Relaxed point defects in Hf5TaC4 (C2/m)

Each is one defect in a periodic cell, named by the atoms that it adds and removes. Nearby atoms may have rearranged, and its site needn't be the most stable one. Unless it was free, the lattice is the bulk crystal's, which may come from another functional.

O in place of one C atom (C23Hf30OTa6), relaxed in r2SCAN:
60
Lattice="5.4246 -4.8916 6.3132 5.4246 4.8916 6.3132 -3.1483 0 12.6518" pbc="T T T"
C 1.413 0.003 3.706
Hf 5.438 -1.627 6.347
Hf 5.438 1.632 6.347
Hf 2.839 -3.257 7.44
Hf 2.837 0.002 7.444
Hf 2.839 3.261 7.44
C 5.003 -3.258 7.918
C 5.001 0.002 7.919
C 5.003 3.263 7.918
Hf 7.201 -3.262 8.506
Hf 7.187 0.002 8.513
Hf 7.201 3.267 8.506
C 2.445 -1.63 8.92
C 2.445 1.635 8.92
Ta 4.642 -1.629 9.463
Ta -2.349 0.002 9.476
Ta 4.642 1.634 9.463
C 6.832 -1.631 10.025
C -0.157 0.002 10.021
C 6.832 1.636 10.025
Hf 2.084 -3.264 10.433
Hf 2.084 3.268 10.433
Hf 2.092 0.002 10.45
C 4.275 -3.265 11.025
C 4.275 3.27 11.025
C 4.268 0.002 11.059
Hf 6.442 -3.262 11.499
Hf -0.502 -1.612 11.538
Hf 6.429 0.002 11.512
Hf -0.502 1.617 11.538
Hf 6.443 3.267 11.499
Hf 3.855 -1.688 12.578
Hf -3.126 0.002 12.646
Hf 3.855 1.692 12.578
Hf 1.254 -3.244 13.776
Hf 1.279 0.002 13.797
Hf 1.254 3.249 13.776
C 3.421 -3.238 14.245
O 3.421 0.002 14.208
C 3.421 3.243 14.245
Hf 5.609 -3.255 14.823
Hf 5.601 0.002 14.81
Hf 5.609 3.259 14.823
C 7.847 0.002 15.22
C 0.894 -1.626 15.283
C 0.894 1.631 15.283
Ta 10.057 0.002 15.789
Ta 3.049 -1.748 15.908
Ta 3.049 1.753 15.908
C 5.242 -1.625 16.33
C 5.242 1.63 16.33
Hf 0.508 -3.272 16.788
Hf 0.531 0.002 16.791
Hf 0.508 3.277 16.788
C 2.728 0.002 17.335
C 2.721 -3.246 17.38
C 2.721 3.251 17.38
Hf 4.878 0.002 17.818
Hf 9.266 0.002 18.95
C 6.297 0.002 21.571

Se in place of one C atom (C23Hf30SeTa6), relaxed in r2SCAN:
60
Lattice="5.4246 -4.8916 6.3132 5.4246 4.8916 6.3132 -3.1483 0 12.6518" pbc="T T T"
Ta -0.768 0.002 3.151
C 1.42 0.002 3.768
Hf 2.897 -3.261 7.413
Hf 2.884 0.002 7.418
Hf 2.897 3.266 7.413
C 5.036 -3.249 7.924
C 5.034 0.002 7.925
C 5.036 3.254 7.924
Hf 7.201 0.002 8.548
Hf 7.194 -3.239 8.569
Hf 7.194 3.243 8.569
C 2.454 -1.628 8.864
C 2.454 1.633 8.864
Ta 4.655 -1.625 9.442
Ta 4.655 1.63 9.442
Ta -2.351 0.002 9.488
C -0.156 0.002 9.966
C 6.827 -1.617 10.072
C 6.827 1.622 10.072
Hf 2.09 -3.254 10.391
Hf 2.09 0.002 10.391
Hf 2.09 3.259 10.391
C 4.275 -3.306 10.979
C 4.252 0.002 11.025
C 4.275 3.311 10.978
Hf 6.426 -3.26 11.528
Hf -0.47 -1.613 11.509
Hf 6.396 0.002 11.533
Hf -0.47 1.618 11.509
Hf 6.426 3.264 11.528
Hf 3.817 -1.796 12.45
Hf 3.817 1.801 12.45
Hf -3.024 0.002 12.699
Hf 0.89 0.002 13.767
C 3.383 -3.26 14.242
Se 3.342 0.002 14.165
C 3.383 3.265 14.243
Hf 5.604 -3.258 14.781
Hf 5.765 0.002 14.818
Hf 5.604 3.263 14.781
C 7.923 0.002 15.201
C 0.853 -1.65 15.341
C 0.853 1.655 15.341
Ta 3.033 -1.798 15.948
Ta 3.033 1.802 15.949
C 5.27 -1.637 16.312
C 5.27 1.642 16.312
Hf 0.508 -3.286 16.846
Hf 0.537 0.002 16.829
C 2.735 -3.275 17.423
C 2.738 0.002 17.373
C 2.735 3.28 17.423
Hf 4.916 0.002 17.806
Hf 9.207 0.002 18.94
Hf 2.353 -1.624 19.017
Hf 2.353 1.629 19.017
Hf 6.618 -1.629 20.123
Hf 6.618 1.634 20.123
C 6.295 0.002 21.629
Hf 5.932 -1.601 23.16

H in place of one C atom (C23HHf30Ta6), relaxed in r2SCAN:
60
Lattice="5.4246 -4.8916 6.3132 5.4246 4.8916 6.3132 -3.1483 0 12.6518" pbc="T T T"
Hf 1.784 -1.628 2.2
Hf 1.784 1.628 2.2
C 1.413 0 3.726
Hf 5.448 -1.62 6.344
Hf 5.448 1.62 6.344
Hf 2.864 -3.258 7.44
Hf 2.843 0 7.441
Hf 2.864 3.258 7.44
C 5.016 -3.264 7.923
C 5.005 0 7.924
C 5.016 3.264 7.923
Hf 7.189 0 8.523
C 2.444 -1.628 8.914
C 2.444 1.628 8.914
Ta 4.639 -1.619 9.482
Ta 4.639 1.619 9.482
C 6.826 -1.628 10.041
C -0.165 0 9.996
C 6.826 1.628 10.041
Hf 2.081 -3.262 10.429
Hf 2.081 3.262 10.429
Hf 2.075 0 10.453
C 4.271 -3.261 11.036
C 4.257 0 11.041
C 4.271 3.261 11.036
Hf 6.432 -3.262 11.505
Hf -0.522 -1.613 11.525
Hf 6.408 0 11.534
Hf -0.522 1.613 11.525
Hf 6.432 3.262 11.505
Hf 3.824 -1.666 12.597
Hf -3.112 0 12.641
Hf 3.824 1.666 12.597
Hf 1.168 0 13.723
Hf 1.237 -3.231 13.775
Hf 1.237 3.231 13.775
C 3.412 -3.248 14.229
H 3.407 0 14.24
C 3.412 3.248 14.229
Hf 5.605 -3.245 14.817
Hf 5.655 0 14.792
Hf 5.605 3.245 14.817
C 7.871 0 15.225
C 0.886 -1.629 15.288
C 0.886 1.629 15.288
Ta 10.057 0 15.787
Ta 3.04 -1.731 15.899
Ta 3.04 1.731 15.899
C 5.247 -1.624 16.321
C 5.247 1.624 16.321
Hf 0.508 -3.276 16.789
Hf 0.538 0 16.769
Hf 0.508 3.276 16.789
C 2.714 -3.246 17.366
C 2.717 0 17.361
C 2.714 3.246 17.366
Hf 4.88 0 17.796
Hf 9.252 0 18.95
C 6.291 0 21.56
Ta 8.496 0 22.071

Cl in place of one C atom (C23ClHf30Ta6), relaxed in r2SCAN:
60
Lattice="5.4246 -4.8916 6.3132 5.4246 4.8916 6.3132 -3.1483 0 12.6518" pbc="T T T"
Ta -0.776 0.002 3.158
C 1.419 0.002 3.772
Hf 2.906 -3.26 7.412
Hf 2.89 0.003 7.413
Hf 2.906 3.266 7.412
C 5.041 -3.252 7.93
C 5.036 0.002 7.927
C 5.041 3.257 7.93
Hf 7.203 -3.247 8.568
Hf 7.198 0.002 8.558
Hf 7.203 3.251 8.568
C 2.454 -1.628 8.859
C 2.454 1.634 8.859
Ta 4.653 -1.621 9.449
Ta 4.653 1.626 9.449
Ta -2.348 0.002 9.477
C -0.155 0.003 9.958
C 6.826 -1.621 10.079
C 6.826 1.625 10.079
Hf 2.086 -3.256 10.385
Hf 2.083 0.003 10.389
Hf 2.086 3.262 10.385
C 4.267 -3.296 10.99
C 4.267 3.301 10.99
C 4.236 0.002 11.051
Hf 6.417 -3.263 11.527
Hf -0.458 -1.609 11.51
Hf 6.384 0.002 11.546
Hf -0.458 1.614 11.51
Hf 6.417 3.267 11.527
Hf 3.794 -1.775 12.463
Hf 3.794 1.781 12.463
Hf -3.019 0.002 12.692
Hf 0.928 0.002 13.751
C 3.383 -3.237 14.236
Cl 3.344 0.002 14.198
C 3.383 3.242 14.236
Hf 5.6 -3.251 14.775
Hf 5.751 0.003 14.789
Hf 5.6 3.257 14.775
C 7.912 0.003 15.194
C 0.87 -1.644 15.338
C 0.87 1.648 15.338
Ta 3.032 -1.817 15.965
Ta 3.032 1.821 15.965
C 5.262 -1.631 16.297
C 5.262 1.636 16.297
Hf 0.549 0.002 16.823
C 2.75 0.002 17.342
C 2.74 -3.266 17.421
C 2.74 3.27 17.421
Hf 4.918 0.003 17.79
Hf 9.196 0.003 18.937
Hf 2.359 -1.624 19.028
Hf 2.359 1.628 19.029
Hf 6.618 -1.637 20.121
Hf 6.618 1.641 20.121
C 6.293 0.002 21.624
Hf 5.931 -1.6 23.159
Hf 5.931 1.603 23.159

P in place of one C atom (C23Hf30PTa6), relaxed in r2SCAN:
60
Lattice="5.4246 -4.8916 6.3132 5.4246 4.8916 6.3132 -3.1483 0 12.6518" pbc="T T T"
Ta -0.772 0.002 3.156
C 1.417 0.003 3.745
Hf 2.873 -3.262 7.425
Hf 2.864 0.001 7.431
Hf 2.873 3.264 7.425
C 5.025 -3.253 7.92
C 5.022 0.002 7.923
C 5.025 3.257 7.92
Hf 7.193 -3.243 8.545
Hf 7.2 0.003 8.53
Hf 7.193 3.249 8.545
C 2.452 -1.628 8.889
C 2.452 1.631 8.889
Ta 4.651 -1.626 9.452
Ta -2.352 0.002 9.489
Ta 4.651 1.631 9.452
C -0.16 0.002 9.989
C 6.83 -1.618 10.053
C 6.83 1.624 10.053
Hf 2.094 -3.256 10.414
Hf 2.091 0.002 10.415
Hf 2.094 3.259 10.414
C 4.284 -3.291 10.997
C 4.269 0.002 11.014
C 4.284 3.296 10.997
Hf 6.439 -3.258 11.519
Hf -0.498 -1.621 11.512
Hf 6.415 0.003 11.523
Hf -0.498 1.625 11.512
Hf 6.439 3.265 11.519
Hf 3.832 -1.752 12.507
Hf 3.832 1.756 12.507
Hf -3.072 0.003 12.682
Hf 0.99 0.003 13.777
C 3.397 -3.273 14.244
P 3.375 0.002 14.175
C 3.397 3.277 14.244
Hf 5.612 -3.259 14.8
Hf 5.726 0.001 14.835
Hf 5.612 3.262 14.8
C 7.909 0.002 15.22
C 0.851 -1.646 15.322
C 0.851 1.652 15.322
Ta 3.042 -1.728 15.891
Ta 3.041 1.733 15.891
C 5.273 -1.637 16.333
C 5.273 1.641 16.333
Hf 0.511 -3.276 16.822
Hf 0.522 0.003 16.819
Hf 0.511 3.282 16.822
C 2.728 -3.271 17.398
C 2.724 0.002 17.386
C 2.728 3.276 17.398
Hf 4.905 0.002 17.824
Hf 9.233 0.002 18.944
Hf 2.326 -1.624 18.997
Hf 2.326 1.63 18.997
Hf 6.637 -1.629 20.11
Hf 6.637 1.635 20.11
C 6.298 0.003 21.611

F in place of one C atom (C23FHf30Ta6), relaxed in r2SCAN:
60
Lattice="5.4246 -4.8916 6.3132 5.4246 4.8916 6.3132 -3.1483 0 12.6518" pbc="T T T"
Hf 1.787 -1.629 2.223
Hf 1.787 1.633 2.223
C 1.419 0.002 3.746
Hf 5.475 -1.623 6.376
Hf 5.475 1.627 6.376
Hf 2.88 -3.259 7.429
Hf 2.865 0.003 7.429
Hf 2.88 3.264 7.429
C 5.028 -3.257 7.927
C 5.021 0.002 7.926
C 5.028 3.262 7.927
Hf 7.193 0.002 8.542
C 2.449 -1.628 8.889
C 2.449 1.634 8.889
Ta 4.635 -4.889 9.478
Ta 4.648 -1.619 9.46
Ta -2.347 0.002 9.465
Ta 4.648 1.624 9.46
C -0.157 0.003 9.977
C 6.829 -1.627 10.058
C 6.829 1.631 10.058
Hf 2.081 -3.257 10.409
Hf 2.079 0.003 10.424
Hf 2.081 3.262 10.409
C 4.266 -3.275 11.017
C 4.266 3.28 11.017
C 4.242 0.002 11.073
Hf 6.427 -3.264 11.513
Hf -0.472 -1.605 11.527
Hf 6.4 0.002 11.541
Hf -0.472 1.61 11.527
Hf 6.427 3.268 11.513
Hf 3.814 -1.734 12.521
Hf 3.815 1.739 12.521
Hf -3.067 0.002 12.668
Hf 1.073 0.002 13.74
Hf 1.218 -3.236 13.791
Hf 1.218 3.241 13.791
C 3.4 -3.224 14.235
F 3.384 0.002 14.197
C 3.4 3.229 14.235
Hf 5.602 -3.246 14.798
Hf 5.699 0.003 14.782
Hf 5.602 3.251 14.798
C 7.877 0.003 15.211
C 0.897 -1.628 15.313
C 0.897 1.632 15.313
Ta 3.035 -1.798 15.956
Ta 3.035 1.803 15.956
C 5.244 -1.619 16.296
C 5.244 1.624 16.296
Hf 0.55 0.002 16.797
C 2.746 0.002 17.317
C 2.732 -3.249 17.396
C 2.732 3.253 17.396
Hf 4.901 0.002 17.787
Hf 9.229 0.003 18.95
C 6.294 0.002 21.591
Hf 5.93 -1.602 23.132
Hf 5.93 1.606 23.132

N in place of one C atom (C23Hf30NTa6), relaxed in r2SCAN:
60
Lattice="5.4246 -4.8916 6.3132 5.4246 4.8916 6.3132 -3.1483 0 12.6518" pbc="T T T"
N 1.401 0 3.679
Hf 1.044 -1.605 5.177
Hf 1.044 1.605 5.177
Hf 5.422 -1.632 6.317
Hf -1.567 0 6.329
Hf 5.422 1.632 6.317
Hf 2.82 -3.26 7.45
Hf 2.818 0 7.443
Hf 2.82 3.26 7.45
C 4.994 -3.268 7.92
C 4.993 0 7.915
C 4.994 3.268 7.92
Hf 7.185 -3.272 8.503
Hf 7.185 0 8.504
Hf 7.185 3.272 8.503
C 2.443 -1.632 8.937
C 2.443 1.632 8.937
Ta 4.638 -1.631 9.476
Ta -2.362 0 9.488
Ta 4.638 1.631 9.476
C 6.832 -1.644 10.018
C -0.168 0 10.035
C 6.832 1.644 10.018
Hf 2.089 -3.26 10.457
Hf 2.091 0 10.451
Hf 2.089 3.26 10.457
C 4.296 -3.268 11.035
C 4.288 0 11.038
C 4.296 3.268 11.035
Hf 6.459 0 11.505
Hf 3.863 -1.633 12.64
Hf 10.839 0 12.62
Hf 3.863 1.633 12.64
Hf 1.25 -3.257 13.774
Hf 1.254 0 13.77
Hf 1.25 3.257 13.774
C 3.421 -3.261 14.241
C 3.422 0 14.241
C 3.421 3.261 14.241
Hf 5.614 -3.259 14.832
Hf 5.615 0 14.836
Hf 5.614 3.259 14.832
C 0.863 -1.624 15.259
C 7.869 0 15.254
C 0.863 1.624 15.259
Ta 3.061 -1.63 15.801
Ta 10.032 0 15.779
Ta 3.061 1.63 15.801
C 5.256 -1.631 16.35
C 5.256 1.631 16.35
Hf 0.514 -3.259 16.775
Hf 0.52 0 16.777
Hf 0.514 3.259 16.775
C 2.705 -3.261 17.361
C 2.699 0 17.363
C 2.705 3.261 17.361
Hf 4.868 -3.261 17.833
Hf 4.867 0 17.832
Hf 4.868 3.261 17.833
C 6.293 0 21.569

B in place of one C atom (BC23Hf30Ta6), relaxed in r2SCAN:
60
Lattice="5.4246 -4.8916 6.3132 5.4246 4.8916 6.3132 -3.1483 0 12.6518" pbc="T T T"
Ta -0.782 0 3.161
C 1.409 0 3.713
Hf -1.576 0 6.33
Hf 2.838 -3.26 7.445
Hf 2.833 0 7.444
Hf 2.838 3.26 7.445
C 5.001 -3.261 7.917
C 4.998 0 7.917
C 5.001 3.261 7.917
Hf 7.187 -3.257 8.509
Hf 7.19 0 8.503
Hf 7.187 3.257 8.509
C 2.445 -1.628 8.929
C 2.445 1.628 8.929
Ta 4.639 -1.627 9.474
Ta -2.359 0 9.486
Ta 4.639 1.627 9.474
C 6.83 -1.627 10.024
C -0.17 0 10.026
C 6.83 1.627 10.024
Hf 2.093 -3.257 10.447
Hf 2.088 0 10.446
Hf 2.093 3.257 10.447
C 4.285 -3.267 11.031
C 4.28 0 11.025
C 4.285 3.267 11.031
Hf 6.447 -3.259 11.509
Hf 6.44 0 11.508
Hf 6.447 3.259 11.509
Hf 3.848 -1.652 12.621
Hf 3.848 1.652 12.621
Hf -3.141 0 12.656
Hf 1.254 -3.257 13.776
Hf 1.184 0 13.754
Hf 1.254 3.257 13.776
C 3.419 -3.269 14.241
B 3.42 0 14.22
C 3.419 3.269 14.241
Hf 5.613 -3.259 14.83
Hf 5.653 0 14.834
Hf 5.613 3.259 14.83
C 7.882 0 15.25
C 0.86 -1.637 15.267
C 0.86 1.637 15.267
Ta 3.055 -1.635 15.809
Ta 3.055 1.635 15.809
C 5.265 -1.635 16.353
C 5.265 1.635 16.353
Hf 0.512 -3.265 16.78
Hf 0.516 0 16.774
Hf 0.512 3.265 16.78
C 2.703 -3.267 17.367
C 2.701 0 17.37
C 2.703 3.267 17.367
Hf 4.867 -3.262 17.831
Hf 4.866 0 17.826
Hf 4.867 3.262 17.831
Hf 2.279 -1.626 18.966
Hf 2.279 1.626 18.966
C 6.295 0 21.571

S in place of one C atom (C23Hf30STa6), relaxed in r2SCAN:
60
Lattice="5.4246 -4.8916 6.3132 5.4246 4.8916 6.3132 -3.1483 0 12.6518" pbc="T T T"
Ta -0.775 0.002 3.156
C 1.417 0.002 3.749
Hf 2.879 -3.26 7.421
Hf 2.87 0.002 7.426
Hf 2.879 3.265 7.421
C 5.027 -3.253 7.922
C 5.025 0.002 7.924
C 5.027 3.257 7.922
Hf 7.196 -3.246 8.549
Hf 7.197 0.002 8.537
Hf 7.196 3.25 8.549
C 2.452 -1.629 8.882
C 2.452 1.633 8.881
Ta 4.651 -1.626 9.45
Ta 4.651 1.631 9.45
Ta -2.35 0.002 9.486
C -0.157 0.002 9.982
C 6.829 -1.621 10.058
C 6.829 1.626 10.058
Hf 2.092 -3.256 10.406
Hf 2.09 0.002 10.407
Hf 2.092 3.261 10.406
C 4.277 -3.291 10.996
C 4.258 0.002 11.034
C 4.277 3.296 10.996
Hf 6.433 -3.261 11.518
Hf -0.482 -1.616 11.514
Hf 6.408 0.002 11.528
Hf -0.482 1.621 11.514
Hf 6.433 3.265 11.518
Hf 3.823 -1.756 12.495
Hf 3.823 1.76 12.495
Hf -3.059 0.002 12.681
Hf 0.992 0.002 13.776
C 3.394 -3.256 14.241
S 3.368 0.002 14.192
C 3.394 3.26 14.241
Hf 5.608 -3.257 14.793
Hf 5.722 0.002 14.822
Hf 5.608 3.262 14.793
C 7.904 0.002 15.211
C 0.859 -1.646 15.325
C 0.859 1.651 15.325
Ta 3.038 -1.766 15.918
Ta 3.038 1.771 15.918
C 5.267 -1.635 16.322
C 5.267 1.64 16.322
Hf 0.51 -3.28 16.827
Hf 0.53 0.002 16.822
Hf 0.51 3.284 16.827
C 2.732 -3.266 17.405
C 2.733 0.002 17.366
C 2.732 3.271 17.405
Hf 4.906 0.002 17.815
Hf 9.225 0.002 18.941
Hf 2.333 -1.626 19.007
Hf 2.333 1.63 19.007
Hf 6.633 -1.631 20.112
Hf 6.633 1.635 20.112
C 6.296 0.002 21.613

As in place of one C atom (AsC23Hf30Ta6), relaxed in r2SCAN:
60
Lattice="5.4246 -4.8916 6.3132 5.4246 4.8916 6.3132 -3.1483 0 12.6518" pbc="T T T"
Ta -0.767 0.003 3.152
C 1.419 0.004 3.758
Hf 2.886 -3.264 7.419
Hf 2.873 0 7.424
Hf 2.887 3.265 7.419
C 5.033 -3.249 7.921
C 5.029 0.002 7.924
C 5.033 3.254 7.922
Hf 7.202 0.004 8.539
Hf 7.192 -3.237 8.559
Hf 7.192 3.244 8.56
C 2.453 -1.629 8.876
C 2.453 1.63 8.876
Ta 4.653 -1.625 9.445
Ta 4.653 1.63 9.444
Ta -2.353 0.002 9.487
C -0.16 0.001 9.976
C 6.828 -1.615 10.064
C 6.828 1.622 10.065
Hf 2.092 -3.254 10.403
Hf 2.092 0.001 10.405
Hf 2.093 3.255 10.403
C 4.283 -3.303 10.984
C 4.264 0.001 11.006
C 4.283 3.308 10.983
Hf 6.435 -3.257 11.524
Hf -0.486 -1.617 11.51
Hf 6.402 0.004 11.527
Hf -0.486 1.619 11.51
Hf 6.434 3.266 11.525
Hf 3.829 -1.788 12.468
Hf 3.828 1.793 12.469
Hf -3.045 0.003 12.694
Hf 0.91 0.004 13.77
As 3.356 0.002 14.149
C 3.389 -3.276 14.246
C 3.389 3.28 14.245
Hf 5.609 -3.261 14.791
Hf 5.759 0.001 14.834
Hf 5.61 3.262 14.792
C 7.922 0.001 15.213
C 0.849 -1.647 15.336
C 0.849 1.653 15.336
Ta 3.036 -1.761 15.922
Ta 3.036 1.766 15.922
C 5.274 -1.639 16.323
C 5.274 1.641 16.324
Hf 0.509 -3.281 16.838
Hf 0.528 0.004 16.825
C 2.731 -3.275 17.411
C 2.729 0.003 17.39
C 2.73 3.28 17.412
Hf 4.914 0.001 17.819
Hf 9.218 0.002 18.943
Hf 2.339 -1.623 19.006
Hf 2.339 1.629 19.006
Hf 6.625 -1.629 20.118
Hf 6.626 1.637 20.118
C 6.297 0.003 21.622
Hf 5.933 -1.603 23.151
